Relaxed surfaces of BiInO2 (P63/mmc)

Miller indices refer to the conventional cell with roughly a = 3.4 Å, c = 14.0 Å. A slab's termination, or an adsorbate's site, needn't be the most stable one. Unless it was free, the lattice is the bulk crystal's, which may come from another functional.

A (10-10) slab with Cl added as an adsorbate (Bi12ClIn12O24), relaxed in RPBE with the first 26 atoms held:
49
Lattice="6.8289 0 0 0 14.0863 0 0 0 22.3453" pbc="T T F"
Bi 0 10.565 5.949
Bi 3.414 10.565 5.949
O 0 8.173 6.113
O 3.414 8.173 6.113
O 0 12.957 6.113
O 3.414 12.957 6.113
In 1.707 7.239 7.033
In 5.122 7.239 7.033
In 1.707 13.89 7.033
In 5.122 13.89 7.033
Bi 0 3.522 7.846
Bi 3.414 3.522 7.846
O 0 1.067 7.892
O 3.414 1.067 7.892
O 0 5.976 7.892
O 3.414 5.976 7.892
O 1.707 8.184 9.035
O 5.122 8.184 9.035
Bi 1.707 10.565 9.003
Bi 5.122 10.565 9.003
O 1.707 12.945 9.035
O 5.122 12.945 9.035
In 0 0 9.923
In 3.414 0 9.923
In 0 7.043 9.923
In 3.414 7.043 9.923
Bi 5.122 3.522 10.676
O 5.122 1.17 10.753
O 1.707 5.881 10.798
O 5.122 5.885 10.767
O 1.707 1.068 10.889
Bi 1.708 3.437 10.971
O 3.448 8.096 11.949
O 6.796 8.097 11.948
O 3.516 12.988 11.884
O 6.728 12.989 11.883
Bi 3.566 10.622 12.026
Bi 6.678 10.622 12.027
In 5.121 0.246 12.773
In 5.122 6.784 12.797
In 1.707 6.855 12.787
In 1.707 14.045 12.964
O 0.019 1.147 13.657
O 3.396 1.145 13.66
O 0.025 5.871 13.697
O 3.389 5.871 13.699
Bi 0.138 3.468 13.92
Bi 3.277 3.468 13.918
Cl 1.705 12.07 14.568

A (10-10) slab with Cl added as an adsorbate (Bi12ClIn12O24), relaxed in RPBE with the first 26 atoms held:
49
Lattice="6.8289 0 0 0 14.0863 0 0 0 22.3453" pbc="T T F"
Bi 0 10.565 5.949
Bi 3.414 10.565 5.949
O 0 8.173 6.113
O 3.414 8.173 6.113
O 0 12.957 6.113
O 3.414 12.957 6.113
In 1.707 7.239 7.033
In 5.122 7.239 7.033
In 1.707 13.89 7.033
In 5.122 13.89 7.033
Bi 0 3.522 7.846
Bi 3.414 3.522 7.846
O 0 1.067 7.892
O 3.414 1.067 7.892
O 0 5.976 7.892
O 3.414 5.976 7.892
O 1.707 8.184 9.035
O 5.122 8.184 9.035
Bi 1.707 10.565 9.003
Bi 5.122 10.565 9.003
O 1.707 12.945 9.035
O 5.122 12.945 9.035
In 0 0 9.923
In 3.414 0 9.923
In 0 7.043 9.923
In 3.414 7.043 9.923
Bi 1.707 3.522 10.667
O 1.707 1.148 10.786
O 5.122 1.118 10.839
O 1.707 5.895 10.786
O 5.122 5.926 10.839
Bi 5.122 3.522 10.978
O 0.04 8.126 11.954
O 3.374 8.126 11.954
Bi 0.131 10.565 12.027
Bi 3.283 10.565 12.027
O 0.04 13.003 11.954
O 3.374 13.003 11.954
In 5.122 0.122 12.832
In 1.707 0.247 12.814
In 1.707 6.796 12.814
In 5.122 6.921 12.832
O 3.444 1.135 13.718
O 6.799 1.135 13.718
O 3.444 5.908 13.718
O 6.799 5.908 13.718
Bi 3.56 3.522 13.939
Bi 6.683 3.522 13.939
Cl 5.122 10.565 14.324
